Relaxed structures from a DFT study of interstitial Na at the coherent twin boundary on (111) in SiC (F-43m)

They can include metastable forms and reference structures, such as a clean host or a free molecule. Learned potentials proposed many of the starting structures, and made any amorphous part.

A guest at one site (C168NaSi168, charge +1), relaxed in r2SCAN:
337
Lattice="9.2414 -5.3355 0 0 10.671 0 0 0 35.2273" pbc="T T T"
C 7.701 -2.667 1.874
C 0.004 0.002 1.87
C 3.081 0 1.873
C 6.158 0.002 1.87
C 1.541 2.667 1.873
C 4.621 2.667 1.873
C 7.703 2.668 1.874
C -0.001 5.335 1.874
C 3.081 5.331 1.87
C 6.163 5.335 1.874
C 1.541 8.001 1.874
C 4.621 8.001 1.874
Si 6.162 -3.557 2.494
Si 1.542 -0.89 2.49
Si 4.62 -0.89 2.49
Si 7.696 -0.886 2.487
Si 0.001 1.779 2.49
Si 3.081 1.778 2.493
Si 6.161 1.779 2.49
Si 1.54 4.445 2.49
Si 4.622 4.445 2.49
Si 7.708 4.449 2.487
Si 0.001 7.114 2.494
Si 3.081 7.107 2.487
C 6.162 -3.557 4.391
C 1.544 -0.893 4.387
C 4.618 -0.893 4.387
C 7.687 -0.881 4.378
C 0 1.783 4.387
C 3.081 1.778 4.39
C 6.162 1.783 4.387
C 1.537 4.444 4.387
C 4.626 4.444 4.387
C 7.716 4.454 4.378
C 0.001 7.114 4.391
C 3.081 7.097 4.378
Si 7.704 -4.441 5.01
Si 6.156 -1.779 5.01
Si 9.221 -1.767 4.978
Si 1.54 0.888 5.005
Si 4.622 0.888 5.005
Si 7.699 0.894 5.01
Si 3.081 3.558 5.005
Si 6.182 3.569 4.978
Si 1.538 6.22 5.01
Si 4.625 6.22 5.01
Si 0.006 8.892 5.01
Si 3.081 8.868 4.978
C 7.71 -4.433 6.907
C 6.146 -1.778 6.907
C 9.164 -1.734 6.868
C 1.538 0.887 6.906
C 4.624 0.887 6.906
C 7.693 0.902 6.907
C 3.081 3.56 6.906
C 6.239 3.601 6.868
C 1.533 6.21 6.907
C 4.629 6.21 6.907
C 3.081 8.802 6.868
C 0.016 8.893 6.907
Si 7.672 -2.664 7.545
Si 3.081 -0.167 7.463
Si 6.163 -0.001 7.544
Si 9.223 0.023 7.545
Si 7.732 2.672 7.545
Si 1.397 2.75 7.463
Si 4.765 2.75 7.463
Si 3.081 5.337 7.544
Si 9.24 5.334 7.544
Si 6.18 5.359 7.545
Si 1.53 7.975 7.545
Si 4.632 7.975 7.545
Na 3.081 1.778 8.47
C 7.695 -2.667 9.438
C 6.18 -0.011 9.441
C 9.238 0.005 9.438
C 7.708 2.669 9.438
C 6.166 5.34 9.438
C 9.223 5.324 9.441
C 3.081 5.357 9.441
C 1.539 7.997 9.438
C 4.623 7.997 9.438
C 3.081 -0.064 9.453
C 1.486 2.699 9.453
C 4.676 2.699 9.453
Si 7.696 -4.442 10.076
Si 6.16 -1.787 10.076
Si 9.213 -1.762 10.091
Si 1.483 0.855 10.121
Si 4.679 0.855 10.121
Si 7.708 0.893 10.076
Si 3.081 3.623 10.121
Si 6.191 3.573 10.091
Si 1.534 6.227 10.076
Si 4.628 6.227 10.076
Si 0.002 8.884 10.076
Si 3.081 8.858 10.091
C 7.702 -4.445 11.959
C 6.16 -1.78 11.959
C 9.234 -1.774 11.968
C 1.535 0.886 11.978
C 4.626 0.886 11.978
C 7.702 0.891 11.959
C 3.081 3.563 11.978
C 6.17 3.561 11.968
C 1.539 6.223 11.959
C 4.623 6.223 11.959
C 0.002 8.891 11.959
C 3.081 8.883 11.968
Si 6.161 -3.557 12.597
Si 9.233 -3.552 12.604
Si 4.621 -0.9 12.604
Si 7.696 -0.886 12.6
Si 3.081 1.778 12.6
Si 6.17 1.783 12.604
Si 7.707 4.449 12.601
Si 1.532 4.451 12.604
Si 4.63 4.451 12.604
Si 0 7.114 12.597
Si 3.081 7.107 12.601
Si 1.541 9.771 12.604
C 6.161 -3.557 14.476
C 9.24 -3.556 14.48
C 4.621 -0.892 14.48
C 7.699 -0.888 14.478
C 3.081 1.778 14.476
C 6.163 1.779 14.48
C 1.539 4.447 14.48
C 4.623 4.447 14.48
C 7.705 4.448 14.478
C 0 7.114 14.476
C 3.081 7.11 14.478
C 1.541 9.779 14.48
Si 7.7 -2.667 15.112
Si 0.001 0 15.113
Si 3.081 -0.002 15.112
Si 6.161 0 15.113
Si 9.24 0.001 15.112
Si 1.54 2.668 15.112
Si 4.622 2.668 15.112
Si 7.704 2.669 15.112
Si 3.081 5.334 15.113
Si 6.164 5.336 15.112
Si 1.541 8 15.112
Si 4.621 8 15.112
C 4.621 -2.669 16.991
C 7.701 -2.668 16.991
C 0.001 0 16.992
C 3.081 0 16.991
C 6.161 0 16.992
C 1.541 2.667 16.991
C 4.621 2.667 16.991
C 7.702 2.668 16.991
C 0 5.335 16.991
C 3.081 5.334 16.992
C 6.162 5.335 16.991
C 1.541 8.002 16.991
Si 7.702 -4.446 17.623
Si 3.081 -1.779 17.623
Si 6.161 -1.779 17.623
Si 1.541 0.889 17.623
Si 4.621 0.889 17.623
Si 7.701 0.889 17.623
Si 0 3.557 17.623
Si 3.081 3.556 17.623
Si 6.162 3.557 17.623
Si 1.54 6.224 17.623
Si 4.621 6.224 17.623
Si 0.001 8.892 17.623
C 7.702 -4.447 19.504
C 3.081 -1.779 19.503
C 6.161 -1.779 19.504
C 1.541 0.889 19.504
C 4.621 0.889 19.504
C 7.701 0.889 19.504
C 0 3.557 19.503
C 3.081 3.556 19.504
C 6.161 3.557 19.503
C 1.54 6.224 19.504
C 4.621 6.224 19.504
C 0 8.892 19.504
Si 6.161 -3.557 20.134
Si 1.541 -0.89 20.134
Si 4.621 -0.89 20.134
Si 7.701 -0.89 20.134
Si 0 1.778 20.134
Si 3.081 1.778 20.134
Si 6.161 1.778 20.134
Si 1.54 4.446 20.134
Si 4.621 4.446 20.134
Si 7.701 4.446 20.134
Si 0 7.114 20.134
Si 3.081 7.114 20.134
C 6.161 -3.557 22.016
C 1.541 -0.89 22.016
C 4.621 -0.89 22.016
C 7.702 -0.89 22.016
C 0 1.778 22.016
C 3.081 1.778 22.017
C 6.161 1.778 22.016
C 1.541 4.446 22.016
C 4.621 4.446 22.016
C 7.702 4.446 22.016
C 0 7.114 22.016
C 3.081 7.114 22.016
Si 4.621 -2.668 22.644
Si 7.702 -2.668 22.644
Si 0 0 22.644
Si 3.081 0 22.644
Si 6.161 0 22.644
Si 1.541 2.667 22.644
Si 4.621 2.667 22.644
Si 7.702 2.667 22.644
Si 0 5.335 22.644
Si 3.081 5.335 22.644
Si 6.161 5.335 22.644
Si 1.541 8.003 22.644
C 4.621 -2.668 24.528
C 7.702 -2.668 24.528
C 0 0 24.528
C 3.081 0 24.528
C 6.161 0 24.528
C 1.541 2.667 24.528
C 4.621 2.667 24.528
C 7.702 2.667 24.528
C 0 5.335 24.528
C 3.081 5.335 24.528
C 6.161 5.335 24.528
C 1.541 8.003 24.528
Si 7.702 -4.447 25.159
Si 3.081 -1.779 25.159
Si 6.161 -1.779 25.159
Si 1.541 0.889 25.159
Si 4.621 0.889 25.159
Si 7.702 0.889 25.159
Si 0 3.557 25.159
Si 3.081 3.557 25.159
Si 6.161 3.557 25.159
Si 1.541 6.224 25.159
Si 4.621 6.224 25.159
Si 0 8.892 25.159
C 7.702 -4.447 27.05
C 3.081 -1.779 27.05
C 6.161 -1.779 27.05
C 1.541 0.889 27.05
C 4.621 0.889 27.05
C 7.702 0.889 27.05
C 0 3.557 27.05
C 3.081 3.557 27.05
C 6.161 3.557 27.05
C 1.541 6.224 27.05
C 4.621 6.224 27.05
C 0.001 8.892 27.05
Si 4.621 -2.668 27.673
Si 7.702 -2.668 27.673
Si 0 0 27.673
Si 3.081 -0.001 27.673
Si 6.161 0 27.673
Si 1.541 2.667 27.673
Si 4.621 2.667 27.673
Si 7.702 2.667 27.673
Si 0 5.335 27.673
Si 3.081 5.335 27.673
Si 6.161 5.335 27.673
Si 1.541 8.003 27.673
C 4.621 -2.668 29.561
C 7.702 -2.668 29.561
C 0.001 -0.001 29.561
C 3.081 -0.001 29.561
C 6.161 -0.001 29.561
C 1.541 2.667 29.561
C 4.621 2.667 29.561
C 7.702 2.667 29.561
C 0 5.335 29.561
C 3.081 5.335 29.561
C 6.162 5.335 29.561
C 1.541 8.003 29.561
Si 6.161 -3.558 30.184
Si 1.541 -0.89 30.184
Si 4.621 -0.89 30.184
Si 7.702 -0.89 30.184
Si 0.001 1.778 30.184
Si 3.081 1.778 30.183
Si 6.162 1.778 30.184
Si 1.541 4.446 30.184
Si 4.621 4.446 30.184
Si 7.702 4.446 30.184
Si 0.001 7.114 30.184
Si 3.081 7.113 30.184
C 6.161 -3.558 32.074
C 1.541 -0.89 32.074
C 4.621 -0.89 32.074
C 7.702 -0.89 32.074
C 0.001 1.778 32.074
C 3.081 1.778 32.073
C 6.161 1.778 32.074
C 1.541 4.446 32.074
C 4.621 4.446 32.074
C 7.702 4.446 32.074
C 0.001 7.114 32.074
C 3.081 7.113 32.074
Si 7.702 -4.447 32.695
Si 3.081 -1.779 32.696
Si 6.161 -1.779 32.695
Si 1.541 0.889 32.694
Si 4.621 0.889 32.694
Si 7.702 0.889 32.695
Si 0 3.557 32.696
Si 3.081 3.556 32.694
Si 6.162 3.557 32.696
Si 1.541 6.224 32.695
Si 4.621 6.224 32.695
Si 0.001 8.892 32.695
C 7.702 -4.446 34.587
C 3.081 -1.779 34.588
C 6.161 -1.779 34.587
C 1.542 0.889 34.586
C 4.621 0.889 34.586
C 7.701 0.889 34.587
C 0 3.557 34.588
C 3.081 3.556 34.586
C 6.162 3.557 34.588
C 1.541 6.224 34.587
C 4.621 6.224 34.587
C 0.001 8.892 34.587
Si 4.621 -2.669 35.207
Si 7.701 -2.668 35.207
Si 0.002 0 35.205
Si 3.081 0 35.206
Si 6.16 0 35.204
Si 1.541 2.667 35.206
Si 4.621 2.667 35.206
Si 7.702 2.667 35.207
Si 0 5.335 35.207
Si 3.081 5.333 35.204
Si 6.162 5.335 35.207
Si 1.541 8.002 35.207

A guest at one site (C168NaSi168, charge +1), relaxed in r2SCAN:
337
Lattice="9.2414 -5.3355 0 0 10.671 0 0 0 35.2273" pbc="T T T"
Si 4.621 -2.668 0.008
Si 7.701 -2.668 0.008
Si 0 0 0.008
Si 3.08 0 0.008
Si 6.161 0 0.008
Si 1.54 2.668 0.008
Si 4.62 2.668 0.008
Si 7.701 2.668 0.008
Si 0 5.335 0.008
Si 3.08 5.335 0.008
Si 6.161 5.335 0.008
Si 1.54 8.003 0.008
C 4.621 -2.668 1.889
C 7.701 -2.668 1.889
C 0 0 1.889
C 3.08 0 1.889
C 6.161 0 1.889
C 1.54 2.668 1.889
C 4.62 2.668 1.889
C 7.701 2.668 1.889
C 0 5.335 1.889
C 3.08 5.335 1.889
C 6.161 5.335 1.889
C 1.54 8.003 1.889
Si 6.161 -3.557 2.517
Si 1.54 -0.889 2.517
Si 4.621 -0.889 2.517
Si 7.701 -0.889 2.517
Si 0 1.778 2.517
Si 3.08 1.778 2.517
Si 6.161 1.778 2.517
Si 1.54 4.446 2.517
Si 4.621 4.446 2.517
Si 7.701 4.446 2.517
Si 0 7.114 2.517
Si 3.08 7.114 2.517
C 6.161 -3.557 4.4
C 1.54 -0.889 4.4
C 4.621 -0.889 4.4
C 7.701 -0.889 4.4
C 0 1.778 4.4
C 3.08 1.778 4.4
C 6.161 1.778 4.4
C 1.54 4.446 4.4
C 4.621 4.446 4.4
C 7.701 4.446 4.4
C 0 7.114 4.4
C 3.08 7.114 4.4
Si 7.701 -4.446 5.026
Si 3.08 -1.779 5.026
Si 6.161 -1.779 5.026
Si 1.54 0.889 5.026
Si 4.621 0.889 5.026
Si 7.701 0.889 5.026
Si 0 3.557 5.026
Si 3.08 3.557 5.026
Si 6.161 3.557 5.026
Si 1.54 6.225 5.026
Si 4.621 6.225 5.026
Si 0 8.892 5.026
C 7.701 -4.446 6.91
C 3.08 -1.779 6.91
C 6.161 -1.779 6.91
C 1.54 0.889 6.91
C 4.621 0.889 6.91
C 7.701 0.889 6.91
C 0 3.557 6.91
C 3.08 3.557 6.91
C 6.161 3.557 6.91
C 1.54 6.225 6.91
C 4.621 6.225 6.91
C 0 8.892 6.91
Si 4.621 -2.668 7.539
Si 7.701 -2.668 7.539
Si 0 0 7.54
Si 3.08 0 7.539
Si 6.161 0 7.54
Si 1.54 2.668 7.539
Si 4.621 2.668 7.539
Si 7.701 2.668 7.539
Si 0 5.335 7.539
Si 3.08 5.335 7.539
Si 6.161 5.335 7.539
Si 1.54 8.003 7.539
C 4.621 -2.668 9.431
C 7.701 -2.668 9.431
C 0 0 9.431
C 3.081 0 9.431
C 6.161 0 9.431
C 1.54 2.668 9.431
C 4.621 2.668 9.431
C 7.701 2.668 9.431
C 0 5.335 9.431
C 3.081 5.335 9.431
C 6.161 5.335 9.431
C 1.54 8.003 9.431
Si 7.701 -4.446 10.052
Si 3.081 -1.778 10.052
Si 6.161 -1.779 10.052
Si 1.54 0.889 10.052
Si 4.621 0.889 10.052
Si 7.701 0.889 10.052
Si 0 3.557 10.052
Si 3.081 3.557 10.052
Si 6.161 3.557 10.052
Si 1.54 6.225 10.052
Si 4.621 6.225 10.052
Si 0 8.892 10.052
C 7.701 -4.447 11.94
C 3.081 -1.778 11.939
C 6.161 -1.779 11.94
C 1.54 0.889 11.939
C 4.621 0.889 11.939
C 7.701 0.889 11.94
C 0 3.557 11.939
C 3.081 3.557 11.939
C 6.161 3.557 11.939
C 1.54 6.225 11.94
C 4.621 6.225 11.94
C 0 8.892 11.94
Si 6.161 -3.557 12.561
Si 1.54 -0.889 12.561
Si 4.621 -0.889 12.561
Si 7.702 -0.89 12.561
Si 0 1.778 12.561
Si 3.081 1.778 12.561
Si 6.161 1.778 12.561
Si 1.54 4.446 12.561
Si 4.621 4.446 12.561
Si 7.701 4.446 12.561
Si 0 7.114 12.561
Si 3.081 7.115 12.561
C 6.161 -3.557 14.452
C 1.54 -0.889 14.451
C 4.621 -0.889 14.451
C 7.703 -0.89 14.451
C 0 1.778 14.451
C 3.081 1.778 14.451
C 6.161 1.778 14.451
C 1.541 4.446 14.451
C 4.62 4.446 14.451
C 7.7 4.445 14.451
C 0 7.114 14.452
C 3.081 7.115 14.451
Si 4.621 -2.667 15.071
Si 7.702 -2.669 15.071
Si 3.081 0 15.07
Si 6.163 -0.001 15.069
Si 1.54 2.668 15.07
Si 4.621 2.668 15.07
Si 7.701 2.667 15.071
Si 0.001 5.335 15.071
Si 3.081 5.337 15.069
Si 6.16 5.335 15.071
Si 9.24 5.334 15.069
Si 1.54 8.004 15.071
C 4.622 -2.666 16.964
C 7.703 -2.67 16.964
C 3.081 0 16.963
C 6.165 -0.002 16.96
C 1.54 2.668 16.963
C 4.621 2.668 16.963
C 7.7 2.666 16.964
C 0.003 5.335 16.964
C 3.081 5.34 16.96
C 6.159 5.335 16.964
C 9.238 5.333 16.96
C 1.54 8.005 16.964
Si 3.081 -1.779 17.582
Si 6.165 -1.78 17.581
Si 1.535 0.886 17.574
Si 4.626 0.886 17.574
Si 7.704 0.887 17.581
Si 0 3.557 17.582
Si 3.081 3.563 17.574
Si 6.161 3.557 17.582
Si 9.238 3.555 17.581
Si 1.541 6.228 17.581
Si 4.62 6.228 17.581
Si 7.698 6.222 17.581
C 3.081 -1.778 19.479
C 6.168 -1.782 19.475
C 1.531 0.884 19.466
C 4.63 0.884 19.466
C 7.707 0.885 19.475
C 0 3.557 19.479
C 3.081 3.567 19.466
C 6.161 3.557 19.479
C 9.235 3.554 19.475
C 1.541 6.232 19.475
C 4.62 6.232 19.475
C 7.695 6.22 19.475
Si 3.081 1.778 20.046
Si 6.161 -3.557 20.102
Si 9.231 -3.562 20.085
Si 4.63 -0.896 20.085
Si 7.703 -0.89 20.103
Si 6.172 1.774 20.085
Si 7.7 4.445 20.103
Si 1.539 4.458 20.085
Si 4.622 4.458 20.085
Si 0 7.114 20.102
Si 3.081 7.116 20.103
Si 1.531 9.775 20.085
C 3.081 1.778 21.902
C 6.161 -3.557 21.999
C 9.206 -3.563 21.982
C 4.644 -0.917 21.982
C 7.7 -0.888 22.003
C 6.197 1.772 21.982
C 7.703 4.447 22.003
C 1.528 4.48 21.982
C 4.633 4.48 21.982
C 0 7.114 21.999
C 3.081 7.112 22.003
C 1.517 9.754 21.982
Si 3.081 -0.116 22.547
Si 1.44 2.725 22.547
Si 4.721 2.725 22.547
Si 7.682 -2.663 22.634
Si 6.165 -0.003 22.631
Si 9.228 0.014 22.634
Si 7.721 2.672 22.634
Si 3.081 5.34 22.631
Si 6.175 5.35 22.634
Si 9.237 5.333 22.631
Si 1.535 7.984 22.634
Si 4.626 7.984 22.634
Na 3.081 1.778 23.892
C 7.691 -2.67 24.526
C 6.193 -0.018 24.528
C 9.238 0.01 24.526
C 7.712 2.666 24.526
C 6.165 5.346 24.526
C 9.21 5.317 24.528
C 3.081 5.372 24.528
C 1.533 7.995 24.526
C 4.628 7.995 24.526
C 3.081 -0.093 24.56
C 1.46 2.714 24.56
C 4.701 2.714 24.56
Si 6.162 -1.793 25.171
Si 9.196 -1.752 25.185
Si 1.443 0.833 25.25
Si 4.718 0.833 25.25
Si 7.715 0.895 25.171
Si 9.24 3.542 25.171
Si 6.207 3.583 25.185
Si 3.081 3.669 25.25
Si 1.528 6.233 25.171
Si 4.633 6.233 25.171
Si 7.688 6.231 25.171
Si 3.081 8.839 25.185
C 7.701 -4.445 27.063
C 6.16 -1.78 27.063
C 9.23 -1.772 27.071
C 1.528 0.882 27.1
C 4.632 0.882 27.1
C 7.701 0.891 27.063
C 3.08 3.57 27.1
C 6.172 3.563 27.071
C 1.539 6.224 27.063
C 4.622 6.224 27.063
C 0.001 8.891 27.063
C 3.08 8.88 27.071
Si 7.697 -2.668 27.703
Si 3.08 -0.014 27.708
Si 6.176 -0.009 27.717
Si 9.24 0.003 27.703
Si 1.528 2.675 27.708
Si 4.633 2.675 27.708
Si 7.705 2.667 27.703
Si 6.162 5.339 27.703
Si 9.226 5.327 27.717
Si 3.08 5.353 27.717
Si 1.538 8 27.703
Si 4.623 8 27.703
C 4.622 -2.668 29.581
C 7.7 -2.669 29.581
C 3.08 -0.003 29.582
C 6.166 -0.003 29.588
C 1.538 2.669 29.582
C 4.623 2.669 29.582
C 7.702 2.667 29.581
C 0 5.337 29.581
C 3.08 5.341 29.588
C 6.161 5.337 29.581
C 9.236 5.332 29.588
C 1.539 8.003 29.581
Si 6.161 -3.557 30.217
Si 9.239 -3.558 30.217
Si 4.622 -0.891 30.217
Si 7.705 -0.891 30.219
Si 3.08 1.778 30.213
Si 6.163 1.778 30.217
Si 1.539 4.449 30.217
Si 4.621 4.449 30.217
Si 7.697 4.444 30.219
Si 0 7.114 30.217
Si 3.08 7.118 30.219
Si 1.539 9.78 30.217
C 6.161 -3.557 32.095
C 1.54 -0.89 32.094
C 4.621 -0.89 32.094
C 7.703 -0.89 32.096
C 0 1.778 32.094
C 3.08 1.778 32.092
C 6.161 1.778 32.094
C 1.54 4.447 32.094
C 4.621 4.447 32.094
C 7.699 4.445 32.096
C 0 7.114 32.095
C 3.08 7.116 32.096
Si 7.701 -4.447 32.726
Si 3.08 -1.778 32.727
Si 6.161 -1.779 32.726
Si 1.54 0.889 32.725
Si 4.621 0.889 32.725
Si 7.702 0.889 32.726
Si 0.001 3.557 32.727
Si 3.08 3.557 32.725
Si 6.16 3.557 32.727
Si 1.54 6.225 32.726
Si 4.621 6.225 32.726
Si -0.001 8.892 32.726
C 7.701 -4.446 34.606
C 3.08 -1.778 34.606
C 6.161 -1.779 34.606
C 1.54 0.889 34.605
C 4.62 0.889 34.605
C 7.701 0.889 34.606
C 0 3.557 34.606
C 3.08 3.557 34.605
C 6.16 3.557 34.606
C 1.54 6.225 34.606
C 4.621 6.225 34.606
C 0 8.892 34.606
